Relaxed structures: GaSb/In0.1875Al0.8125As0.5625Sb0.4375 on In0.7Al0.3As(001)

Each layer is strained to the substrate's lattice, and an alloy is one quasirandom cell.

Bulk In0.1875Al0.8125As0.5625Sb0.4375, strained in its (001) plane (13 Al, 9 As, 3 In and 7 Sb atoms), relaxed in r2SCAN+rVV10:
32
Lattice="8.4287 0 0 0 8.4287 0 0 0 11.876" pbc="T T T"
In 8.339 8.402 0.637
Al 4.338 0.111 0.747
Al 8.403 4.209 0.759
Al 4.236 4.124 0.856
As 2.085 4.171 2.134
As 6.341 4.2 2.172
Sb 2.167 0.037 2.255
As 6.272 0.037 2.277
Al 6.296 6.29 3.514
Al 6.395 2.171 3.628
Al 2.134 6.167 3.587
Al 2.008 2.262 3.706
As 8.396 2.288 5.084
Sb 8.401 6.199 5.075
Sb 4.221 2.173 5.19
Sb 4.244 6.251 5.171
In 8.406 0.117 6.534
Al 8.393 4.135 6.737
Al 4.236 8.417 6.665
Al 4.238 4.219 6.858
As 2.075 4.258 8.115
As 6.344 4.171 8.198
Sb 2.142 8.356 8.225
Sb 6.286 0.026 8.31
Al 2.009 6.166 9.677
Al 6.413 6.162 9.657
In 2.137 2.214 9.781
Al 6.314 2.252 9.765
As 8.412 6.154 11.095
As 8.327 2.244 11.171
Sb 4.227 6.274 11.18
As 4.339 2.172 11.258

A superlattice of the two layers (20 Al, 13 As, 24 Ga, 4 In and 35 Sb atoms), relaxed in r2SCAN:
96
Lattice="8.4287 0 0 0 8.4287 0 0 0 36.5503" pbc="T T T"
Ga 0.001 0.092 0.717
Ga 8.4 4.125 0.742
Ga 4.203 0.01 0.789
Ga 4.239 4.201 0.865
Sb 2.085 0.026 2.326
Sb 6.334 0.022 2.317
Sb 2.076 4.195 2.331
Sb 6.351 4.194 2.38
Ga 2.102 2.11 3.914
Ga 6.323 2.091 3.928
Ga 2.076 6.325 3.869
Ga 6.346 6.338 3.883
Sb 4.209 6.325 5.419
Sb 0.002 2.103 5.48
Sb 4.21 2.105 5.471
Sb 0 6.329 5.468
Ga 4.214 4.229 7.01
Ga 8.427 4.219 7.026
Ga 0.002 8.427 7.032
Ga 4.212 8.415 7.014
Sb 2.11 4.22 8.581
Sb 6.318 4.22 8.584
Sb 2.109 8.426 8.579
Sb 6.32 8.426 8.581
Ga 2.106 2.104 10.136
Ga 6.324 2.107 10.144
Ga 2.106 6.328 10.142
Ga 6.325 6.326 10.149
Sb 0.006 2.108 11.713
Sb 4.211 2.096 11.695
Sb 0.006 6.327 11.709
Sb 4.211 6.337 11.696
Ga 4.202 4.217 13.222
Ga 4.217 0.002 13.278
Ga 0.019 4.223 13.273
Ga 0.001 8.427 13.283
Sb 2.138 4.223 14.829
Sb 6.298 4.225 14.772
Sb 2.113 8.426 14.847
Sb 6.321 8.427 14.846
Ga 2.13 2.114 16.392
Ga 6.308 2.147 16.35
Ga 2.145 6.321 16.417
Ga 6.287 6.29 16.377
Sb 8.416 2.209 17.887
Sb 8.413 6.221 17.894
Sb 4.239 2.117 17.959
Sb 4.237 6.33 18.023
In 8.337 0.003 19.528
Al 4.327 0.042 19.586
Al 4.218 4.191 19.586
Al 8.425 4.213 19.592
As 6.316 4.196 20.946
As 2.11 4.192 20.951
Sb 2.176 0.03 21.117
As 6.252 0.043 21.124
Al 6.291 6.279 22.325
Al 6.369 2.185 22.445
Al 2.135 6.165 22.435
Al 2.032 2.275 22.525
As 8.396 2.3 23.878
Sb 8.39 6.193 23.896
Sb 4.222 2.181 24.03
Sb 4.253 6.246 24.001
In 8.401 0.127 25.339
Al 4.239 8.415 25.49
Al 8.391 4.13 25.553
Al 4.24 4.223 25.691
As 2.073 4.256 26.931
As 6.348 4.167 27.018
Sb 2.138 8.353 27.04
Sb 6.288 0.027 27.133
Al 2.01 6.158 28.493
Al 6.413 6.155 28.474
In 2.138 2.214 28.599
Al 6.313 2.256 28.587
As 8.413 6.141 29.904
As 8.326 2.248 29.986
Sb 4.228 6.255 30.001
As 4.341 2.185 30.083
In 8.34 8.395 31.302
Al 4.344 0.107 31.415
Al 8.401 4.208 31.458
Al 4.241 4.121 31.589
Sb 2.171 0.03 32.903
As 6.275 0.023 32.935
As 2.065 4.162 32.855
As 6.363 4.197 32.908
Al 6.309 6.316 34.222
Al 6.423 2.121 34.315
Al 2.116 6.19 34.265
Al 1.981 2.217 34.392
Sb 4.222 2.141 35.815
As 8.399 2.121 35.82
Sb 4.224 6.284 35.836
Sb 8.415 6.313 35.801
